Relaxed surfaces of La3Si2 (R-3)

Miller indices refer to the conventional cell with roughly a = 9.3 Å, c = 17.3 Å. A slab's termination, or an adsorbate's site, needn't be the most stable one. Unless it was free, the lattice is the bulk crystal's, which may come from another functional.

A (10-11) slab (18 La and 12 Si atoms, net moment 13.3 μB), relaxed in r2SCAN:
30
Lattice="7.9055 0 0 -2.1623 7.6041 0 0 0 29.1564" pbc="T T F"
Si 6.407 1.847 8.015
La 2.202 7.327 8.252
La 4.27 3.859 8.49
La -1.75 7.349 9.151
La 0.404 3.792 9.426
Si 2.719 1.668 10.052
Si 3.708 6.111 10.619
La 5.772 1.656 10.963
Si 5.801 4.866 11.067
Si 0.924 1.555 11.722
La 0.961 6.942 12.111
La 3.119 3.646 12.45
La 5.088 6.931 13.356
La -0.688 3.572 13.657
Si 4.82 1.387 13.951
Si 4.504 3.513 15.205
La 2.107 1.328 15.499
La 2.074 5.573 15.801
La 6.205 1.253 16.707
La 6.2 5.561 17.045
Si 0.494 3.344 17.434
Si 3.523 0.034 18.09
La 3.552 3.244 18.194
Si 3.453 6.393 18.538
Si 6.605 3.232 19.104
La 1.015 1.108 19.73
La 1.006 5.154 20.006
La 5.054 1.041 20.666
La 4.959 5.177 20.905
Si 2.917 3.052 21.141

A (0001) slab (36 La and 24 Si atoms, net moment 24.4 μB), relaxed in r2SCAN:
60
Lattice="9.5292 0 0 0 16.5051 0 0 0 26.9941" pbc="T T F"
La 9.485 16.448 7.84
La 4.001 5.234 9.056
La 2.536 10.488 9.118
La 3.21 1.017 9.173
La 6.991 2.415 9.228
La 7.977 9.065 9.155
La 8.652 13.102 9.27
Si 0.506 2.353 9.676
Si 6.682 6.349 9.694
Si 2.197 7.575 9.732
Si 5.562 10.866 9.687
Si 1.764 14.798 9.67
Si 7.125 15.825 9.655
La 0.048 5.409 9.802
La 4.734 13.83 9.776
La 4.806 8.277 11.36
Si 2.579 6.048 11.614
Si 7.803 7.331 11.626
Si 4.075 11.334 11.586
Si 7.214 14.372 11.642
Si 2.984 15.704 11.624
La 9.501 16.475 11.572
Si 8.729 2.987 11.668
La 5.731 0.605 12.244
La 2.377 2.97 12.227
La 1.475 12.898 12.244
La 6.131 4.697 12.279
La 0.954 8.793 12.298
La 7.189 11.308 12.304
La 0.03 5.467 13.5
La 4.735 13.789 13.494
La 3.289 6.358 14.75
La 7.105 7.948 14.69
La 3.81 10.463 14.696
La 8.163 14.559 14.715
La 8.563 2.146 14.75
La 2.388 16.286 14.767
Si 5.565 16.269 15.327
La 4.793 2.781 15.422
Si 1.781 3.552 15.37
Si 7.08 4.884 15.352
Si 0.69 7.922 15.409
Si 6.491 11.925 15.368
Si 2.186 13.208 15.381
La 9.488 10.979 15.634
La 0.03 5.426 17.218
La 4.717 13.847 17.192
Si 4.258 0.398 17.318
Si 7.169 3.431 17.339
Si 3.001 4.458 17.324
Si 8.732 8.39 17.307
Si 2.568 11.681 17.263
Si 7.611 12.907 17.3
La 5.642 6.154 17.724
La 7.303 0.336 17.766
La 1.555 1.734 17.821
La 6.316 10.191 17.839
La 2.229 8.768 17.876
La 0.763 14.022 17.938
La 4.808 2.808 19.154

A (10-10) slab (36 La and 24 Si atoms, net moment 18 μB), relaxed in r2SCAN with the first 30 atoms held:
60
Lattice="9.5292 0 0 0 17.0311 0 0 0 25.6604" pbc="T T F"
Si 1.79 3.819 10.571
La 8.14 15.811 10.607
Si 7.276 1.858 10.838
La 0.953 12.574 10.858
La 2.422 6.897 11.203
Si 8.807 7.535 11.187
La 4.765 0 11.455
La 4.765 3.677 11.455
La 4.765 13.354 11.455
Si 0.722 9.496 11.722
La 7.107 10.134 11.706
La 8.576 4.457 12.051
Si 2.253 15.173 12.071
La 1.389 1.22 12.303
Si 7.74 13.212 12.339
Si 6.554 15.173 13.322
La 3.376 10.134 13.358
La 5.718 6.897 13.609
Si 2.512 13.212 13.589
Si 4.043 1.858 13.938
La 7.187 1.22 13.954
La 0 7.677 14.206
La 0 11.354 14.206
La 0 15.031 14.206
Si 5.487 3.819 14.473
La 2.342 4.457 14.457
Si 7.018 9.496 14.822
La 3.811 15.811 14.802
Si 2.975 7.535 15.09
La 6.153 12.574 15.054
La 3.526 4.527 8.102
La 5.649 1.225 8.303
Si 2.635 7.386 8.313
La 7.042 12.803 8.293
La 0 5.683 8.5
Si 4.074 13.295 8.5
La 0.041 2.087 8.704
La 0.079 9.197 8.698
Si 6.662 9.943 8.715
La 3.779 10.272 9.001
Si 5.4 15.212 9.081
La 2.339 15.747 9.072
Si 7.058 3.826 9.289
Si 2.966 1.855 9.603
La 6.081 7.051 9.621
La 8.213 4.303 16.039
Si 1.799 9.499 16.057
Si 7.236 7.528 16.371
La 2.426 12.638 16.588
Si 8.894 13.173 16.58
La 0.985 1.082 16.659
Si 7.632 1.411 16.946
La 4.685 2.157 16.962
La 4.724 9.267 16.957
La 4.764 5.671 17.16
Si 0.69 15.09 17.16
Si 2.129 3.968 17.348
La 8.645 10.129 17.358
La 7.252 15.582 17.367
La 1.239 6.827 17.558
